Relaxed structures: Fd-3m HfW2(100) on Fm-3m MnSe(100)

2 cells of HfW2(100) on 2 of MnSe(100), with [010] along [01-1]; the film is strained by +1.1% and +0.9% in the plane and −0.8% along its normal. The learned potential PET-MAD placed the film on the substrate, for up to three pairs of terminations. DFT then relaxed up to 6 Å on each side of the interface, with the rest of the substrate held and the rest of the film rigid, and the same atoms of each slab alone.

The interface (14 Hf, 36 Mn, 36 Se and 28 W atoms), relaxed in r2SCAN+rVV10:
114
Lattice="0 7.63 0 -7.6391 0 0 0 0 50.4" pbc="T T F"
Se -5.731 1.881 7.239
Se -1.911 1.881 7.239
Se -5.731 5.695 7.24
Se -1.912 5.695 7.24
Mn -3.822 3.79 7.463
Mn -0.002 3.79 7.463
Mn -3.822 7.606 7.463
Mn -0.003 7.606 7.463
Mn -5.729 1.881 9.991
Mn -1.909 1.881 9.991
Mn -5.729 5.696 9.992
Mn -1.909 5.696 9.992
Se -3.82 3.786 10.1
Se 0 3.786 10.1
Se -3.82 7.6 10.1
Se 0 7.6 10.1
Se -5.729 1.88 12.807
Se -1.91 1.88 12.807
Mn -3.82 3.788 12.807
Mn 0 3.788 12.807
Se -5.729 5.695 12.807
Se -1.91 5.695 12.807
Mn -3.82 7.603 12.807
Mn 0 7.603 12.807
Mn -5.729 1.885 15.506
Mn -1.91 1.885 15.506
Se -3.82 3.792 15.506
Se 0 3.792 15.506
Mn -5.729 5.7 15.506
Mn -1.91 5.7 15.506
Se -3.82 7.607 15.506
Se 0 7.607 15.506
Se -5.729 1.889 18.205
Se -1.91 1.889 18.205
Mn -3.82 3.797 18.205
Mn 0 3.797 18.205
Se -5.729 5.704 18.205
Se -1.91 5.704 18.205
Mn -3.82 7.612 18.205
Mn 0 7.612 18.205
Mn -5.729 1.894 20.904
Mn -1.91 1.894 20.904
Se -3.82 3.801 20.904
Se 0 3.801 20.904
Mn -5.729 5.709 20.904
Mn -1.91 5.709 20.904
Se -3.82 7.616 20.904
Se 0 7.616 20.904
Se -5.729 1.898 23.603
Se -1.91 1.898 23.603
Mn -3.82 3.806 23.603
Mn 0 3.806 23.603
Se -5.729 5.713 23.603
Se -1.91 5.713 23.603
Mn -3.82 7.621 23.603
Mn 0 7.621 23.603
Se -3.843 0.023 26.293
Mn -1.883 1.883 26.282
Mn -5.771 1.962 26.289
Se -0.023 3.838 26.293
Mn -5.702 5.698 26.282
Mn -1.952 5.776 26.29
Se -3.796 3.801 26.442
Se -7.616 7.616 26.443
Se -5.78 1.951 29.006
Se -1.962 5.766 29.007
Mn -3.577 3.532 29.072
Mn -7.396 7.348 29.073
Se -1.785 1.803 29.503
Se -5.604 5.619 29.503
Mn -4.415 0.602 30.6
Mn -0.595 4.417 30.599
W -7.351 1.593 31.129
W -5.427 3.531 31.127
W -3.532 5.406 31.129
W -1.609 7.346 31.127
Hf -2.609 2.601 32.129
Hf -6.427 6.416 32.128
W -5.445 1.614 33.028
W -7.345 3.519 33.03
W -1.624 5.43 33.027
W -3.525 7.335 33.031
Hf -0.682 0.678 33.942
Hf -4.501 4.493 33.942
W -3.535 1.623 34.903
W -1.633 3.527 34.903
W -7.355 5.439 34.901
W -5.451 7.341 34.904
Hf -6.404 2.575 35.847
Hf -2.583 6.391 35.845
W -1.628 1.62 36.785
W -3.538 3.528 36.785
W -5.447 5.435 36.785
W -7.357 7.343 36.785
Hf -4.492 0.666 37.722
Hf -0.673 4.481 37.722
W -7.359 1.618 38.66
W -5.444 3.531 38.661
W -3.539 5.433 38.66
W -1.625 7.346 38.661
Hf -2.583 2.573 39.612
Hf -6.402 6.388 39.612
W -5.445 1.621 40.532
W -7.357 3.528 40.529
W -1.626 5.436 40.532
W -3.537 7.343 40.529
Hf -0.669 0.667 41.456
Hf -4.489 4.482 41.456
W -3.524 1.635 42.367
W -1.638 3.518 42.364
W -7.343 5.45 42.367
W -5.457 7.333 42.364
Hf -6.404 2.58 43.084
Hf -2.584 6.395 43.084

The strained slab of Fd-3m HfW2(100) alone (14 Hf and 28 W atoms), relaxed in r2SCAN+rVV10:
42
Lattice="0 7.63 0 -7.6391 0 0 0 0 25.6" pbc="T T F"
W -7.435 1.528 6.917
W -5.356 3.604 6.92
W -3.616 5.346 6.917
W -1.538 7.42 6.919
Hf -2.577 2.566 7.734
Hf -6.397 6.381 7.735
W -5.441 1.611 8.614
W -7.352 3.52 8.613
W -1.621 5.426 8.614
W -3.532 7.335 8.614
Hf -0.668 0.657 9.59
Hf -4.487 4.473 9.59
W -3.532 1.612 10.504
W -1.623 3.518 10.504
W -7.351 5.427 10.504
W -5.443 7.333 10.504
Hf -6.397 2.565 11.455
Hf -2.577 6.38 11.455
W -1.623 1.611 12.384
W -3.533 3.519 12.384
W -5.443 5.426 12.384
W -7.352 7.334 12.384
Hf -4.488 0.657 13.322
Hf -0.668 4.473 13.322
W -7.354 1.609 14.26
W -5.44 3.522 14.26
W -3.534 5.424 14.26
W -1.62 7.337 14.26
Hf -2.578 2.564 15.211
Hf -6.397 6.379 15.211
W -5.441 1.612 16.131
W -7.352 3.519 16.128
W -1.621 5.427 16.131
W -3.532 7.334 16.128
Hf -0.665 0.658 17.055
Hf -4.484 4.473 17.055
W -3.519 1.626 17.966
W -1.633 3.509 17.964
W -7.339 5.441 17.966
W -5.452 7.324 17.964
Hf -6.399 2.571 18.684
Hf -2.579 6.386 18.684

The interface (14 Hf, 36 Mn, 36 Se and 28 W atoms), relaxed in r2SCAN+rVV10:
114
Lattice="0 7.63 0 -7.6391 0 0 0 0 50.4" pbc="T T F"
Se -5.731 1.881 7.252
Se -1.911 1.881 7.252
Se -5.731 5.695 7.253
Se -1.912 5.695 7.253
Mn -3.822 3.79 7.476
Mn -0.002 3.79 7.476
Mn -3.822 7.606 7.476
Mn -0.003 7.606 7.476
Mn -5.729 1.881 10.003
Mn -1.909 1.881 10.003
Mn -5.729 5.696 10.004
Mn -1.909 5.696 10.004
Se -3.82 3.786 10.112
Se 0 3.786 10.112
Se -3.82 7.6 10.113
Se 0 7.6 10.113
Se -5.729 1.88 12.819
Se -1.91 1.88 12.819
Mn -3.82 3.788 12.819
Mn 0 3.788 12.819
Se -5.729 5.695 12.819
Se -1.91 5.695 12.819
Mn -3.82 7.603 12.819
Mn 0 7.603 12.819
Mn -5.729 1.885 15.519
Mn -1.91 1.885 15.519
Se -3.82 3.792 15.519
Se 0 3.792 15.519
Mn -5.729 5.7 15.519
Mn -1.91 5.7 15.519
Se -3.82 7.607 15.519
Se 0 7.607 15.519
Se -5.729 1.889 18.218
Se -1.91 1.889 18.218
Mn -3.82 3.797 18.218
Mn 0 3.797 18.218
Se -5.729 5.704 18.218
Se -1.91 5.704 18.218
Mn -3.82 7.612 18.218
Mn 0 7.612 18.218
Mn -5.729 1.894 20.917
Mn -1.91 1.894 20.917
Se -3.82 3.801 20.917
Se 0 3.801 20.917
Mn -5.729 5.709 20.917
Mn -1.91 5.709 20.917
Se -3.82 7.616 20.917
Se 0 7.616 20.917
Se -5.729 1.898 23.616
Se -1.91 1.898 23.616
Mn -3.82 3.806 23.616
Mn 0 3.806 23.616
Se -5.729 5.713 23.616
Se -1.91 5.713 23.616
Mn -3.82 7.621 23.616
Mn 0 7.621 23.616
Mn -1.91 1.968 26.191
Mn -5.73 5.795 26.191
Se -3.815 0.019 26.309
Mn -5.747 1.914 26.296
Se -7.633 3.832 26.322
Mn -1.924 5.741 26.3
Se -0.013 0.016 26.422
Se -3.829 3.832 26.438
Se -1.883 1.898 28.764
Se -5.767 5.686 28.763
Mn -0.005 0.009 29.34
Mn -3.827 3.819 29.261
Se -5.655 1.839 29.506
Se -1.907 5.71 29.507
Mn -7.578 3.756 29.851
Mn -3.764 7.579 30.05
Hf -1.913 1.91 31.276
Hf -5.742 5.735 31.273
W -6.675 0.955 31.858
W -4.781 2.858 31.858
W -2.887 4.803 31.862
W -0.986 6.698 31.858
Hf -3.827 0.007 32.977
Hf -0.008 3.819 32.957
W -0.945 0.947 33.843
W -2.891 2.887 33.836
W -4.77 4.762 33.839
W -6.714 6.698 33.84
Hf -5.738 1.916 34.752
Hf -1.921 5.729 34.752
W -2.872 0.965 35.72
W -0.967 2.866 35.718
W -6.692 4.778 35.718
W -4.788 6.681 35.72
Hf -0.01 0.007 36.648
Hf -3.83 3.822 36.648
W -4.785 0.961 37.586
W -6.694 2.869 37.586
W -0.965 4.776 37.586
W -2.875 6.684 37.586
Hf -1.919 1.914 38.545
Hf -5.739 5.729 38.545
W -6.692 0.961 39.472
W -4.784 2.867 39.472
W -2.872 4.776 39.472
W -0.965 6.682 39.472
Hf -3.826 0.007 40.415
Hf -0.007 3.822 40.415
W -0.956 0.955 41.355
W -2.872 2.871 41.356
W -4.776 4.77 41.355
W -6.692 6.686 41.356
Hf -5.735 1.915 42.218
Hf -1.915 5.73 42.218
W -0.886 2.946 43.05
W -4.706 6.761 43.05
W -2.945 0.896 43.055
W -6.765 4.711 43.055

The strained slab of Fd-3m HfW2(100) alone (14 Hf and 28 W atoms), relaxed in r2SCAN+rVV10:
42
Lattice="0 7.63 0 -7.6391 0 0 0 0 25.6" pbc="T T F"
Hf -1.938 1.936 6.907
Hf -5.719 5.713 6.906
W -6.684 0.969 7.623
W -0.967 6.676 7.624
W -4.823 2.832 7.652
W -2.835 4.815 7.653
Hf -3.827 0.007 8.575
Hf -0.007 3.822 8.573
W -2.876 2.873 9.447
W -4.777 4.771 9.447
W -0.961 0.96 9.458
W -6.693 6.684 9.458
Hf -5.739 1.912 10.388
Hf -1.915 5.731 10.388
W -2.864 0.964 11.346
W -0.966 2.86 11.346
W -6.688 4.783 11.346
W -4.79 6.679 11.346
Hf -0.007 0.006 12.274
Hf -3.827 3.821 12.274
W -4.782 0.96 13.211
W -6.691 2.868 13.211
W -0.962 4.775 13.211
W -2.872 6.683 13.211
Hf -1.916 1.913 14.171
Hf -5.736 5.728 14.171
W -6.689 0.961 15.098
W -4.781 2.866 15.098
W -2.869 4.776 15.098
W -0.962 6.681 15.098
Hf -3.823 0.006 16.04
Hf -0.004 3.821 16.04
W -0.953 0.954 16.981
W -2.869 2.87 16.982
W -4.772 4.769 16.981
W -6.689 6.685 16.982
Hf -5.732 1.915 17.844
Hf -1.912 5.73 17.844
W -2.942 0.895 18.68
W -0.883 2.945 18.675
W -6.762 4.71 18.68
W -4.703 6.76 18.675
